Relaxed crystal structures

Cd4InO5 (I4/m), relaxed in PBEsol:
{"group": "I4/m", "cell": {"a": 7.502, "c": 4.684}, "sites": [["Cd", "8h", 0.0986, 0.3017, 0], ["In", "2b", 0, 0, 0.5], ["O", "2a", 0, 0, 0], ["O", "8h", 0.0896, 0.2815, 0.5]]}

AgPd4O5 (P42/m), relaxed in r2SCAN:
{"group": "P4_2/m", "cell": {"a": 6.923, "c": 5.402}, "sites": [["Ag", "2d", 0.5, 0, 0], ["Pd", "4j", 0.1129, 0.1891, 0], ["Pd", "4j", 0.3012, 0.5826, 0], ["O", "2e", 0, 0, 0.25], ["O", "8k", 0.3805, 0.7821, 0.2534]]}

LiPd4O5 (P42/m), relaxed in r2SCAN:
{"group": "P4_2/m", "cell": {"a": 6.658, "c": 5.361}, "sites": [["Li", "2d", 0.5, 0, 0], ["Pd", "4j", 0.0985, 0.2068, 0], ["Pd", "4j", 0.3085, 0.6035, 0], ["O", "2e", 0, 0, 0.25], ["O", "8k", 0.4072, 0.803, 0.2495]]}

LiPd4O5 (P42/mmc), relaxed in r2SCAN:
{"group": "P4_2/mmc", "cell": {"a": 2.984, "c": 26.936}, "sites": [["Li", "2c", 0, 0.5, 0], ["Pd", "4i", 0, 0.5, 0.199], ["Pd", "4i", 0, 0.5, 0.403], ["O", "4g", 0, 0, 0.0489], ["O", "4g", 0, 0, 0.1489], ["O", "2e", 0, 0, 0.25]]}

Pd4AuO5 (P42/m), relaxed in r2SCAN:
{"group": "P4_2/m", "cell": {"a": 6.954, "c": 5.371}, "sites": [["Au", "2d", 0.5, 0, 0], ["Pd", "4j", 0.1072, 0.1924, 0], ["Pd", "4j", 0.2999, 0.5882, 0], ["O", "2e", 0, 0, 0.25], ["O", "8k", 0.3873, 0.7895, 0.2504]]}

TiNb4O5 (P4/mmm), relaxed in r2SCAN:
{"group": "P4/mmm", "cell": {"a": 4.192, "c": 20.889}, "sites": [["Ti", "1c", 0.5, 0.5, 0], ["Ti", "2e", 0, 0.5, 0.5], ["Nb", "2h", 0.5, 0.5, 0.2005], ["Nb", "2h", 0.5, 0.5, 0.4026], ["Nb", "4i", 0, 0.5, 0.0991], ["Nb", "4i", 0, 0.5, 0.3026], ["O", "2f", 0, 0.5, 0], ["O", "4i", 0, 0.5, 0.2011], ["O", "4i", 0, 0.5, 0.4024], ["O", "2g", 0, 0, 0.1009], ["O", "2g", 0, 0, 0.3013], ["O", "1b", 0, 0, 0.5]]}

LiPd4O5 (P2/m), relaxed in r2SCAN:
{"group": "P2/m", "cell": {"a": 10.319, "b": 3.003, "c": 7.945, "beta": 106.05}, "sites": [["Li", "2m", 0.1971, 0, 0.7992], ["Pd", "1a", 0, 0, 0], ["Pd", "2m", 0.3967, 0, 0.6044], ["Pd", "1e", 0.5, 0.5, 0], ["Pd", "2n", 0.2966, 0.5, 0.1982], ["Pd", "2n", 0.1028, 0.5, 0.3985], ["O", "2m", 0.2003, 0, 0.0467], ["O", "2m", 0.3959, 0, 0.8541], ["O", "2m", 0.6013, 0, 0.6514], ["O", "2m", 0.8027, 0, 0.446], ["O", "2m", 0, 0, 0.2521]]}

LiPd4O5 (Pmmm), relaxed in r2SCAN:
{"group": "Pmmm", "cell": {"a": 3.003, "b": 14.677, "c": 5.373}, "sites": [["Li", "2m", 0, 0.1974, 0], ["Pd", "1a", 0, 0, 0], ["Pd", "2m", 0, 0.3953, 0], ["Pd", "2p", 0.5, 0.096, 0.5], ["Pd", "2p", 0.5, 0.2997, 0.5], ["Pd", "1h", 0.5, 0.5, 0.5], ["O", "4u", 0, 0.1005, 0.2509], ["O", "4u", 0, 0.2954, 0.2496], ["O", "2r", 0, 0.5, 0.2498]]}

Nb4VO5 (P4/mmm), relaxed in PBEsol:
{"group": "P4/mmm", "cell": {"a": 4.146, "c": 20.612}, "sites": [["V", "1c", 0.5, 0.5, 0], ["V", "2e", 0, 0.5, 0.5], ["Nb", "2h", 0.5, 0.5, 0.2018], ["Nb", "2h", 0.5, 0.5, 0.4075], ["Nb", "4i", 0, 0.5, 0.0986], ["Nb", "4i", 0, 0.5, 0.3038], ["O", "2f", 0, 0.5, 0], ["O", "4i", 0, 0.5, 0.2016], ["O", "4i", 0, 0.5, 0.405], ["O", "2g", 0, 0, 0.1003], ["O", "2g", 0, 0, 0.3036], ["O", "1b", 0, 0, 0.5]]}

TiNb4O5 (R-3m), relaxed in PBEsol:
{"group": "R-3m", "cell": {"a": 5.891, "c": 35.974}, "sites": [["Ti", "9e", 0.5, 0, 0], ["Nb", "18h", 0.8362, 0.1638, 0.0651], ["Nb", "18h", 0.1675, 0.8325, 0.1328], ["O", "18h", 0.1696, 0.8304, 0.0321], ["O", "18h", 0.5013, 0.4987, 0.0993], ["O", "9d", 0.5, 0, 0.5]]}

TlCd4O5 (I4/m), relaxed in PBEsol:
{"group": "I4/m", "cell": {"a": 7.568, "c": 4.702}, "sites": [["Cd", "8h", 0.1042, 0.3039, 0], ["Tl", "2b", 0, 0, 0.5], ["O", "2a", 0, 0, 0], ["O", "8h", 0.1108, 0.313, 0.5]]}

TlCd4O5 (R-3m), relaxed in r2SCAN:
{"group": "R-3m", "cell": {"a": 3.373, "c": 41.489}, "sites": [["Tl", "3a", 0, 0, 0], ["Cd", "6c", 0, 0, 0.1989], ["Cd", "6c", 0, 0, 0.4032], ["O", "6c", 0, 0, 0.1018], ["O", "6c", 0, 0, 0.2958], ["O", "3b", 0, 0, 0.5]]}

Ti4NbO5 (P4/mmm), relaxed in r2SCAN:
{"group": "P4/mmm", "cell": {"a": 4.118, "c": 20.215}, "sites": [["Nb", "1c", 0.5, 0.5, 0], ["Nb", "2e", 0, 0.5, 0.5], ["Ti", "2h", 0.5, 0.5, 0.1993], ["Ti", "2h", 0.5, 0.5, 0.3986], ["Ti", "4i", 0, 0.5, 0.1003], ["Ti", "4i", 0, 0.5, 0.2963], ["O", "2f", 0, 0.5, 0], ["O", "4i", 0, 0.5, 0.1983], ["O", "4i", 0, 0.5, 0.3967], ["O", "2g", 0, 0, 0.099], ["O", "2g", 0, 0, 0.2984], ["O", "1b", 0, 0, 0.5]]}

TiNb4O5 (P4/mmm), relaxed in PBEsol:
{"group": "P4/mmm", "cell": {"a": 4.16, "c": 20.832}, "sites": [["Ti", "1c", 0.5, 0.5, 0], ["Ti", "2h", 0.5, 0.5, 0.4008], ["Nb", "2h", 0.5, 0.5, 0.2003], ["Nb", "2e", 0, 0.5, 0.5], ["Nb", "4i", 0, 0.5, 0.0988], ["Nb", "4i", 0, 0.5, 0.3019], ["O", "2f", 0, 0.5, 0], ["O", "4i", 0, 0.5, 0.2003], ["O", "4i", 0, 0.5, 0.4004], ["O", "2g", 0, 0, 0.1004], ["O", "2g", 0, 0, 0.3001], ["O", "1b", 0, 0, 0.5]]}
